Relaxed crystal structures

Tl3BSe3 (P21/m), relaxed in PBE:
{"group": "P2_1/m", "cell": {"a": 6.062, "b": 10.446, "c": 6.867, "beta": 94.71}, "sites": [["Tl", "2e", 0.1608, 0.25, -0.0047], ["Tl", "4f", 0.2989, 0.5468, 0.6809], ["B", "2e", 0.6369, 0.25, 0.7302], ["Se", "2e", 0.3546, 0.25, 0.566], ["Se", "4f", 0.2258, 0.5851, 0.1926]]}

CsBSe3 (P21/c), relaxed in PBE:
{"group": "P2_1/c", "cell": {"a": 7.809, "b": 13.107, "c": 6.295, "beta": 104.51}, "sites": [["Cs", "4e", 0.2391, 0.5784, 0.2913], ["B", "4e", 0.2127, 0.2329, 0.1849], ["Se", "4e", 0.436, 0.32, 0.1761], ["Se", "4e", 0.3063, 0.4024, 0.8339], ["Se", "4e", 1.0611, 0.1987, 0.8757]]}

Cs3BAs2 (Immm), relaxed in PBE:
{"group": "Immm", "cell": {"a": 5.725, "b": 8.423, "c": 10.421}, "sites": [["Cs", "2a", 0, 0, 0], ["Cs", "4j", 0.5, 0, 0.3044], ["B", "2c", 0.5, 0.5, 0], ["As", "4h", 0, 0.2239, 0.5]]}

Cs3BAs2 (C2/c), relaxed in PBE:
{"group": "C2/c", "cell": {"a": 10.198, "b": 10.056, "c": 11.622, "beta": 124.95}, "sites": [["Cs", "4e", 0, 0.4025, 0.25], ["Cs", "8f", 0.0243, 0.8042, 0.4783], ["B", "4e", 0, 0.0374, 0.25], ["As", "8f", 0.2252, 0.0343, 0.3536]]}

K3BAs2 (C2/c), relaxed in PBE:
{"group": "C2/c", "cell": {"a": 9.802, "b": 9.159, "c": 10.772, "beta": 127.48}, "sites": [["K", "4e", 0, 0.3935, 0.25], ["K", "8f", 0.0319, 0.8028, 0.4799], ["B", "4e", 0, 0.0336, 0.25], ["As", "8f", 0.2389, 0.0281, 0.3534]]}

NaSiB3 (R-3m), relaxed in PBE:
{"group": "R-3m", "cell": {"a": 5.073, "c": 16.061}, "sites": [["Na", "6c", 0, 0, 0.2205], ["Si", "6c", 0, 0, 0.4257], ["B", "18h", 0.1157, 0.8843, 0.0445]]}

Na2SiB3 (R-3m), relaxed in PBE:
{"group": "R-3m", "cell": {"a": 5.044, "c": 24.302}, "sites": [["Na", "6c", 0, 0, 0.1346], ["Na", "6c", 0, 0, 0.3903], ["Si", "6c", 0, 0, 0.265], ["B", "18h", 0.8834, 0.1166, 0.0296]]}

Cs2CuBSe3 (C2/c), relaxed in PBE:
{"group": "I2/a", "cell": {"a": 12.852, "b": 7.948, "c": 10.876, "beta": 96.07}, "sites": [["Cs", "8f", 0.1073, 0.4338, 0.1959], ["Cu", "4a", 0, 0, 0], ["B", "4e", 0.25, 0.9233, 0], ["Se", "4e", 0.25, 0.168, 0], ["Se", "8f", 0.1186, 0.7897, -0.0195]]}

LiSi2B (I-42d), relaxed in PBE:
{"group": "I-42d", "cell": {"a": 4.873, "c": 17.876}, "sites": [["Li", "8d", 0.6706, 0.25, 0.125], ["B", "4a", 0, 0, 0], ["B", "4b", 0, 0, 0.5], ["Si", "16e", 0.1758, 0.3122, 0.0573]]}
